Relaxed surfaces of NbTi2C3 (P-3m1)

Miller indices refer to the conventional cell with roughly a = 3.1 Å, c = 7.6 Å. A slab's termination, or an adsorbate's site, needn't be the most stable one. Unless it was free, the lattice is the bulk crystal's, which may come from another functional.

A (10-12) slab (12 C, 4 Nb and 8 Ti atoms), relaxed in RPBE:
24
Lattice="3.122 0 0 0 9.3488 0 0 0 21.4383" pbc="T T F"
C 1.561 4.636 7.349
C 1.561 1.529 7.4
C 1.561 7.803 7.377
Ti 0 0.005 7.53
Ti 0 3.063 7.509
Nb 0 6.237 7.507
Ti 1.561 1.522 9.641
C 0 3.06 9.581
Nb 1.561 4.64 9.639
C 0 6.251 9.59
C 0 9.325 9.613
Ti 1.561 7.804 9.651
C 1.561 1.499 11.848
Nb 0 3.11 11.799
Ti 0 6.228 11.798
C 1.561 7.774 11.825
Ti 0 9.295 11.787
C 1.561 4.69 11.857
Nb 1.561 1.513 13.932
Ti 1.561 4.687 13.929
Ti 1.561 7.745 13.909
C 0 6.221 14.038
C 0 3.114 14.089
C 0 9.296 14.062

A (10-12) slab with H added as an adsorbate (24 C, 1 H, 8 Nb and 16 Ti atoms), relaxed in RPBE with the first 24 atoms held:
49
Lattice="6.2441 0 0 0 9.3488 0 0 0 21.4383" pbc="T T F"
C 1.561 1.529 6.15
C 4.683 1.529 6.15
C 1.561 4.636 6.099
C 4.683 4.636 6.099
C 1.561 7.803 6.127
C 4.683 7.803 6.127
Ti 0 0.005 6.28
Ti 3.122 0.005 6.28
Ti 0 3.063 6.259
Ti 3.122 3.063 6.259
Nb 0 6.237 6.257
Nb 3.122 6.237 6.257
C 0 3.06 8.331
C 3.122 3.06 8.331
C 0 6.251 8.34
C 3.122 6.251 8.34
Ti 1.561 1.522 8.391
Ti 4.683 1.522 8.391
Nb 1.561 4.64 8.389
Nb 4.683 4.64 8.389
Ti 1.561 7.804 8.401
Ti 4.683 7.804 8.401
C 0 9.325 8.363
C 3.122 9.325 8.363
Nb 0 3.105 10.549
Nb 3.122 3.106 10.539
Ti 0 6.231 10.549
Ti 3.122 6.226 10.545
Ti 0 9.3 10.534
Ti 3.122 9.307 10.524
C 1.56 1.498 10.598
C 4.684 1.498 10.598
C 1.559 4.69 10.617
C 4.685 4.69 10.617
C 1.559 7.772 10.584
C 4.685 7.772 10.584
Ti 1.595 7.775 12.64
Ti 4.649 7.775 12.64
Nb 1.557 1.514 12.677
Nb 4.687 1.514 12.677
Ti 1.594 4.65 12.669
Ti 4.65 4.65 12.669
C 0 3.101 12.838
C 3.122 6.215 12.78
C 0 9.301 12.808
C 3.122 9.288 12.811
C 3.122 3.111 12.852
C 0 6.206 12.863
H 0 6.423 13.968

A (10-12) slab with OH added as an adsorbate (24 C, 1 H, 8 Nb, 1 O and 16 Ti atoms), relaxed in RPBE with the first 24 atoms held:
50
Lattice="6.2441 0 0 0 9.3488 0 0 0 21.4383" pbc="T T F"
C 1.561 1.529 6.15
C 4.683 1.529 6.15
C 1.561 4.636 6.099
C 4.683 4.636 6.099
C 1.561 7.803 6.127
C 4.683 7.803 6.127
Ti 0 0.005 6.28
Ti 3.122 0.005 6.28
Ti 0 3.063 6.259
Ti 3.122 3.063 6.259
Nb 0 6.237 6.257
Nb 3.122 6.237 6.257
C 0 3.06 8.331
C 3.122 3.06 8.331
C 0 6.251 8.34
C 3.122 6.251 8.34
Ti 1.561 1.522 8.391
Ti 4.683 1.522 8.391
Nb 1.561 4.64 8.389
Nb 4.683 4.64 8.389
Ti 1.561 7.804 8.401
Ti 4.683 7.804 8.401
C 0 9.325 8.363
C 3.122 9.325 8.363
Ti 0 6.235 10.543
Ti 3.122 6.234 10.543
C 1.561 1.51 10.589
C 4.685 1.496 10.6
Nb 0.02 3.078 10.568
Nb 3.1 3.078 10.565
C 1.561 4.683 10.603
C 4.682 4.685 10.593
C 1.562 7.782 10.577
C 4.685 7.772 10.564
Ti 0.023 9.325 10.557
Ti 3.106 9.322 10.554
Ti 4.683 7.753 12.644
Nb 4.683 1.513 12.686
Ti 1.558 4.695 12.676
Ti 4.683 4.687 12.666
Ti 1.564 7.748 12.655
C 3.128 3.119 12.84
C 6.227 3.131 12.825
C 0 6.221 12.776
C 3.122 6.221 12.776
C 3.135 9.287 12.8
C 6.235 9.292 12.821
Nb 1.565 1.523 13.035
O 1.557 1.51 14.997
H 1.019 0.933 15.558

A (10-12) slab with OH added as an adsorbate (24 C, 1 H, 8 Nb, 1 O and 16 Ti atoms), relaxed in RPBE with the first 24 atoms held:
50
Lattice="6.2441 0 0 0 9.3488 0 0 0 21.4383" pbc="T T F"
C 1.561 1.529 6.15
C 4.683 1.529 6.15
C 1.561 4.636 6.099
C 4.683 4.636 6.099
C 1.561 7.803 6.127
C 4.683 7.803 6.127
Ti 0 0.005 6.28
Ti 3.122 0.005 6.28
Ti 0 3.063 6.259
Ti 3.122 3.063 6.259
Nb 0 6.237 6.257
Nb 3.122 6.237 6.257
C 0 3.06 8.331
C 3.122 3.06 8.331
C 0 6.251 8.34
C 3.122 6.251 8.34
Ti 1.561 1.522 8.391
Ti 4.683 1.522 8.391
Nb 1.561 4.64 8.389
Nb 4.683 4.64 8.389
Ti 1.561 7.804 8.401
Ti 4.683 7.804 8.401
C 0 9.325 8.363
C 3.122 9.325 8.363
Ti 0.001 9.292 10.534
Ti 3.121 9.294 10.533
C 1.561 1.501 10.596
C 4.683 1.502 10.591
Nb 0.014 3.126 10.57
Nb 3.105 3.126 10.567
C 1.56 4.682 10.599
C 4.683 4.693 10.613
Ti 0.015 6.212 10.567
Ti 3.111 6.216 10.566
C 1.561 7.767 10.578
C 4.684 7.772 10.566
Nb 1.56 1.501 12.684
Nb 4.684 1.513 12.678
Ti 4.68 4.689 12.685
Ti 1.564 7.745 12.658
Ti 4.682 7.737 12.652
C 3.132 3.09 12.837
C 6.224 3.083 12.828
C 3.143 6.238 12.778
C 6.229 6.231 12.797
C 0.001 9.295 12.806
C 3.12 9.295 12.805
Ti 1.559 4.685 13.062
O 1.553 4.681 14.935
H 0.956 5.242 15.451

A (10-12) slab (24 C, 8 Nb and 16 Ti atoms), relaxed in RPBE with the first 24 atoms held:
48
Lattice="6.2441 0 0 0 9.3488 0 0 0 21.4383" pbc="T T F"
C 1.561 1.529 6.15
C 4.683 1.529 6.15
C 1.561 4.636 6.099
C 4.683 4.636 6.099
C 1.561 7.803 6.127
C 4.683 7.803 6.127
Ti 0 0.005 6.28
Ti 3.122 0.005 6.28
Ti 0 3.063 6.259
Ti 3.122 3.063 6.259
Nb 0 6.237 6.257
Nb 3.122 6.237 6.257
C 0 3.06 8.331
C 3.122 3.06 8.331
C 0 6.251 8.34
C 3.122 6.251 8.34
Ti 1.561 1.522 8.391
Ti 4.683 1.522 8.391
Nb 1.561 4.64 8.389
Nb 4.683 4.64 8.389
Ti 1.561 7.804 8.401
Ti 4.683 7.804 8.401
C 0 9.325 8.363
C 3.122 9.325 8.363
Ti 0 9.294 10.539
Ti 3.122 9.294 10.539
C 1.561 1.498 10.601
C 4.683 1.498 10.6
Nb 0 3.108 10.551
Nb 3.122 3.108 10.551
C 1.561 4.688 10.61
C 4.683 4.688 10.61
Ti 0 6.228 10.551
Ti 3.122 6.228 10.551
C 1.561 7.772 10.578
C 4.683 7.772 10.578
Nb 1.561 1.512 12.683
Nb 4.683 1.512 12.683
Ti 1.561 4.683 12.681
Ti 4.683 4.683 12.681
Ti 1.561 7.743 12.661
Ti 4.683 7.744 12.661
C 0 3.111 12.839
C 3.122 3.111 12.839
C 0 6.218 12.79
C 3.122 6.218 12.79
C 0 9.294 12.813
C 3.122 9.295 12.812
